Relaxed structures from a DFT study of Al on Si's site next to interstitial H in SiO2 (P3221)

They can include metastable forms, forms that only their symmetry keeps from distorting, and reference structures, such as a clean host or a free molecule. Many lattices were held, and may come from another functional. Learned potentials proposed many of the starting structures, and made any amorphous part.

A supercell with the defect (1 Al, 1 H, 96 O and 47 Si atoms), relaxed in r2SCAN:
145
Lattice="-12.2981 4.2602 0 -2.4596 -12.7805 0 7.3788 4.2602 10.8321" pbc="T T T"
Si -8.53 -6.266 0.009
Si -1.171 -1.949 0.025
O -4.657 -10.269 0.632
O -7.041 -6.049 0.598
O -2.166 -6.035 0.6
O -9.516 -1.782 0.63
O -4.622 -1.756 0.633
O -7.108 2.491 0.638
O -11.932 -5.984 0.735
O -12.05 2.696 0.734
H 0.205 0.476 0.944
O -2.274 -11.333 1.099
O -9.594 1.77 1.097
O -9.464 -6.772 1.223
O -4.6 -6.768 1.191
O -11.985 -2.47 1.16
O -7.065 -2.501 1.177
O -2.173 -2.482 1.174
O -4.642 1.774 1.164
Si -3.72 -10.828 1.804
Si -10.941 -6.532 1.845
Si -6.078 -6.539 1.8
Si -1.16 -6.512 1.771
Si -8.531 -2.275 1.814
Si -3.647 -2.283 1.81
Si -11.007 2.035 1.811
Si -6.107 2.001 1.806
O -6.603 -7.924 2.445
O -1.629 -7.898 2.444
O -4.166 -3.676 2.43
O 0.724 -3.613 2.391
O -6.615 0.61 2.441
O -11.454 -7.944 2.466
O -9.05 -3.659 2.456
O -1.82 0.603 2.454
O -3.43 -9.708 2.897
O -1.126 -5.38 2.93
O -6.05 -5.416 2.965
O -3.611 -1.196 3.011
O -8.481 -1.149 2.976
O 1.414 -1.149 3.007
O -6.039 3.117 2.973
O -10.855 -5.476 3.076
Si -7.553 -8.522 3.612
Si -2.564 -8.528 3.589
Si -9.959 -4.273 3.647
Si -5.098 -4.283 3.609
Si -0.179 -4.25 3.579
Si -7.539 -0.005 3.617
Si -9.938 4.261 3.637
Si -2.707 -0.033 3.658
O -3.553 -7.417 4.205
O -1.089 -3.098 4.244
O 1.401 1.155 4.233
O -8.474 -7.364 4.252
O -10.92 -3.128 4.255
O -6.008 -3.128 4.271
O -3.636 1.107 4.308
O -8.463 1.152 4.261
O 0.777 -4.878 4.721
O -1.665 -9.14 4.781
O -4.154 -4.922 4.755
O -8.999 -4.835 4.824
O -6.588 -0.617 4.769
O -1.697 -0.609 4.776
O -4.162 3.627 4.777
O -9.042 3.653 4.832
Si -3.613 -6.305 5.382
Si -8.51 -6.25 5.426
Si 1.309 -6.246 5.395
Si -6.069 -1.997 5.427
Si -1.143 -1.985 5.417
Si -8.525 2.254 5.445
Si 1.316 2.253 5.419
Si -3.651 2.255 5.454
O -7.035 -6.051 6.042
O -2.149 -6.059 6.011
O -9.53 -1.738 6.031
O 0.32 -1.733 6.046
O -2.163 2.47 6.042
O -4.602 -1.756 6.057
O -7.067 2.494 6.087
O 2.768 2.485 6.077
O -4.591 -6.846 6.548
O 0.314 -6.734 6.575
O -7.08 -2.468 6.595
O -2.132 -2.492 6.585
O 2.761 -2.518 6.595
O 0.297 1.735 6.562
O -7.054 6.03 6.594
O -4.619 1.791 6.66
Si -6.043 -6.583 7.2
Si -1.158 -6.529 7.2
Si -3.603 -2.288 7.216
Si 1.303 -2.25 7.227
Si -8.545 -2.221 7.223
Si -1.16 1.974 7.214
Si 3.78 1.991 7.234
Si -6.094 2.008 7.283
O -4.104 -3.708 7.786
O 0.74 -3.627 7.848
O -4.147 4.821 7.826
O -1.666 -7.916 7.85
O 3.225 -7.87 7.863
O -6.623 0.629 7.917
O -1.689 0.594 7.861
O 3.265 0.611 7.891
O -5.954 -5.49 8.376
O -1.123 -5.402 8.361
O 3.765 -5.351 8.373
O -3.545 -1.189 8.406
O 1.373 -1.131 8.392
O -6.053 3.144 8.439
O -1.082 3.102 8.371
O 3.84 3.114 8.396
Si 2.289 -8.493 9.018
Si -5.07 -4.27 8.966
Si -0.2 -4.248 9.006
Si -2.619 -0.025 9.035
Si 2.291 0.023 9.044
Si -5.059 4.264 9.038
Si -0.16 4.261 9.011
Si 4.672 -4.2 9.067
O -6.022 -3.131 9.524
O 3.706 -3 9.584
O 1.343 1.188 9.636
O -1.102 5.415 9.628
O 1.33 -7.362 9.654
O -1.137 -3.11 9.657
O -3.556 1.13 9.662
O -5.92 5.456 9.71
O -4.13 -4.852 10.16
O 0.737 -4.86 10.177
O -1.679 -0.616 10.211
O -4.102 3.646 10.18
O 0.758 3.669 10.206
O 5.675 3.69 10.21
O -6.817 -0.495 10.321
O 3.186 -0.548 10.266
Al -6.019 -1.935 10.744
Si 1.253 -6.242 10.814
Si 3.727 -1.966 10.826
Si -3.599 2.254 10.822
Si 1.289 2.279 10.829
Si -1.176 6.537 10.792
